Relaxed structures: GaSb/AlAs0.9375Sb0.0625 on In0.55Ga0.45As(110)

Each layer is strained to the substrate's lattice, and an alloy is one quasirandom cell.

Bulk AlAs0.9375Sb0.0625, strained in its (110) plane (AlAs0.9375Sb0.0625), relaxed in r2SCAN+rVV10:
{"group": "Pmm2", "cell": {"a": 7.922, "b": 8.33, "c": 11.78}, "sites": [["Al", "2e", 0.2479, 0, 0.2506], ["Al", "2e", 0.2493, 0, 0.7487], ["Al", "2f", 0.2386, 0.5, 0.7412], ["Al", "2f", 0.2499, 0.5, 0.249], ["Al", "2g", 0, 0.248, 0.4965], ["Al", "2g", 0, 0.2495, 0.9985], ["Al", "2h", 0.5, 0.2384, 0.0055], ["Al", "2h", 0.5, 0.2499, 0.4981], ["As", "1a", 0, 0, 0.3768], ["As", "1a", 0, 0, 0.8765], ["As", "1b", 0, 0.5, 0.3764], ["As", "1b", 0, 0.5, 0.876], ["As", "1c", 0.5, 0, 0.3763], ["As", "1c", 0.5, 0, 0.8765], ["As", "1d", 0.5, 0.5, 0.3764], ["As", "4i", 0.2475, 0.248, 0.1289], ["As", "4i", 0.2482, 0.2479, 0.6241], ["Sb", "1d", 0.5, 0.5, 0.8771]]}

A superlattice of the two layers (32 Al, 30 As, 32 Ga and 34 Sb atoms), relaxed in r2SCAN:
128
Lattice="8.3297 0 0 0 11.78 0 0 0 33.53" pbc="T T T"
Ga 0.001 0.093 1.032
Ga 4.163 0.093 1.032
Sb 2.082 4.413 1.124
Sb 6.247 4.414 1.086
Ga 0.008 5.971 1.062
Ga 4.157 5.971 1.062
Sb 2.082 10.305 1.081
Sb 6.247 10.302 1.123
Sb 4.168 1.475 3.284
Sb 8.326 1.475 3.284
Ga 2.082 3.011 3.331
Ga 6.247 3.024 3.314
Sb 4.168 7.381 3.291
Sb 8.326 7.381 3.292
Ga 2.082 8.92 3.316
Ga 6.247 8.929 3.349
Ga 0 0.074 5.514
Ga 4.165 0.074 5.514
Sb 2.082 4.428 5.536
Sb 6.247 4.429 5.529
Ga 0.001 5.964 5.51
Ga 4.164 5.964 5.51
Sb 2.082 10.321 5.532
Sb 6.247 10.323 5.557
Sb 0.001 1.484 7.732
Sb 4.164 1.484 7.732
Ga 2.082 3.017 7.747
Ga 6.247 3.017 7.744
Sb 0.001 7.37 7.732
Sb 4.164 7.37 7.732
Ga 2.082 8.905 7.745
Ga 6.247 8.903 7.755
Ga 0 0.072 9.948
Ga 4.165 0.072 9.948
Ga 0.001 5.96 9.948
Ga 4.164 5.96 9.948
Sb 2.082 4.428 9.962
Sb 6.247 4.428 9.961
Sb 2.082 10.318 9.961
Sb 6.247 10.319 9.961
Sb 0.001 1.488 12.159
Sb 4.164 1.488 12.159
Ga 2.082 3.022 12.18
Ga 6.247 3.022 12.183
Sb 0.001 7.374 12.159
Sb 4.164 7.374 12.159
Ga 2.082 8.91 12.182
Ga 6.247 8.907 12.171
Ga 0 0.088 14.373
Ga 4.165 0.088 14.373
Sb 2.082 4.43 14.404
Sb 6.247 4.432 14.409
Ga 0.001 5.977 14.377
Ga 4.164 5.977 14.377
Sb 2.082 10.323 14.406
Sb 6.247 10.326 14.38
Sb 4.169 1.464 16.607
Sb 8.326 1.464 16.607
Ga 2.082 3.023 16.636
Sb 4.168 7.368 16.601
Sb 8.326 7.368 16.601
Ga 2.082 8.931 16.649
Ga 6.247 8.94 16.614
Ga 6.247 3.036 16.651
As 2.082 4.405 18.676
As 6.247 4.405 18.711
Al 0.009 5.774 18.731
Al 4.156 5.774 18.731
As 2.082 10.295 18.716
As 6.247 10.289 18.672
Al 0.002 11.675 18.757
Al 4.163 11.675 18.757
Al 6.247 8.667 20.532
Al 2.082 2.908 20.631
As 0.019 1.488 20.658
As 4.146 1.488 20.658
Al 6.247 2.883 20.661
As 0.02 7.31 20.659
As 4.145 7.31 20.659
Al 2.082 8.763 20.654
Al 0.099 0.027 22.645
Al 4.066 0.027 22.645
As 2.082 4.396 22.628
As 6.247 4.396 22.635
Al 0.001 5.827 22.647
Al 4.164 5.827 22.647
As 2.082 10.286 22.633
Sb 6.247 10.292 22.604
As 0.016 1.482 24.642
As 4.149 1.482 24.642
Al 2.082 2.914 24.626
Al 6.247 2.896 24.614
As 0.017 7.317 24.635
As 4.148 7.317 24.635
Al 2.082 8.782 24.618
Al 6.247 8.698 24.693
As 2.082 4.403 26.588
As 6.247 4.399 26.588
Al 0.015 5.814 26.599
Al 4.15 5.814 26.599
As 2.082 10.289 26.588
As 6.247 10.282 26.591
Al 0.004 11.724 26.598
Al 4.161 11.724 26.598
Al 2.082 2.91 28.547
Al 6.247 8.695 28.488
As 0.016 1.478 28.56
As 4.149 1.478 28.56
Al 6.247 2.893 28.561
As 0.017 7.314 28.567
As 4.148 7.314 28.567
Al 2.082 8.779 28.557
As 2.082 4.398 30.532
As 6.247 4.398 30.529
As 2.082 10.286 30.532
Al 0.099 0.013 30.556
Al 4.066 0.013 30.556
Al 0.002 5.812 30.552
Al 4.163 5.812 30.552
Sb 6.247 10.294 30.57
As 0.019 1.499 32.522
As 4.145 1.499 32.522
Al 2.082 2.885 32.491
Al 6.247 2.853 32.461
As 0.023 7.313 32.524
As 4.142 7.313 32.524
Al 2.082 8.734 32.469
Al 6.247 8.629 32.595
